Relaxed structures: Im-3m Li(100) on I4/mmm Sr4As2O(001)

2 cells of Li(100) on 1 of Sr4As2O(001), with [011] along [010]; the film is strained by −1.5% and −1.5% in the plane and +2.9% along its normal. The learned potential PET-MAD placed the film on the substrate, for up to three pairs of terminations. DFT then relaxed up to 6 Å on each side of the interface, with the rest of the substrate held and the rest of the film rigid, and the same atoms of each slab alone.

The interface (6 As, 14 Li, 3 O and 12 Sr atoms), relaxed in r2SCAN+rVV10:
35
Lattice="4.8388 0 0 0 4.8388 0 0 0 48" pbc="T T F"
Sr 0.001 0.007 6.882
As 2.416 2.415 7.415
O 0 4.838 9.486
Sr 2.418 0 9.612
Sr 4.836 2.42 9.615
As 2.419 2.419 11.871
Sr 0 0 12.481
Sr 2.419 2.419 14.983
As 0 0 15.593
Sr 2.419 0 17.807
Sr 0 2.419 17.807
O 2.419 2.419 17.807
As 0 0 20.022
Sr 2.419 2.419 20.632
Sr 0 0 23.134
As 2.419 2.419 23.744
Sr 4.836 2.417 25.929
O 0 4.837 25.922
Sr 2.419 4.834 25.929
As 2.411 2.406 28.179
Sr 0.013 0.011 28.639
Li 3.223 1.438 30.774
Li 1.468 3.218 30.758
Li 0.958 0.944 32.495
Li 3.742 3.713 32.491
Li 3.457 1.207 34.296
Li 1.235 3.435 34.293
Li 1.132 1.107 36.187
Li 3.551 3.527 36.187
Li 3.549 1.11 37.92
Li 1.129 3.53 37.92
Li 1.128 1.115 39.66
Li 3.547 3.534 39.66
Li 3.544 1.117 41.559
Li 1.125 3.537 41.559

The slab of I4/mmm Sr4As2O(001) alone (6 As, 3 O and 12 Sr atoms), relaxed in r2SCAN+rVV10:
21
Lattice="4.8388 0 0 0 4.8388 0 0 0 35.84" pbc="T T F"
Sr 0.001 0.007 6.997
As 2.416 2.415 7.531
O 0 4.838 9.601
Sr 2.418 0 9.727
Sr 4.836 2.42 9.73
As 2.419 2.419 11.986
Sr 0 0 12.596
Sr 2.419 2.419 15.098
As 0 0 15.708
Sr 2.419 0 17.922
Sr 0 2.419 17.922
O 2.419 2.419 17.922
As 0 0 20.137
Sr 2.419 2.419 20.747
Sr 0 0 23.249
As 2.419 2.419 23.859
Sr 2.42 0 26.117
Sr 4.838 2.42 26.121
O 0 0 26.242
As 2.419 2.419 28.318
Sr 0.003 0.001 28.824

The strained slab of Im-3m Li(100) alone (14 Li atoms), relaxed in r2SCAN+rVV10:
14
Lattice="4.8388 0 0 0 4.8388 0 0 0 24" pbc="T T F"
Li 3.554 1.092 6.48
Li 1.135 3.512 6.479
Li 1.136 1.093 8.352
Li 3.555 3.512 8.352
Li 3.557 1.093 10.156
Li 1.137 3.513 10.155
Li 1.139 1.093 11.977
Li 3.558 3.513 11.977
Li 3.555 1.096 13.71
Li 1.136 3.516 13.71
Li 1.135 1.101 15.45
Li 3.554 3.52 15.45
Li 3.551 1.103 17.348
Li 1.131 3.523 17.348
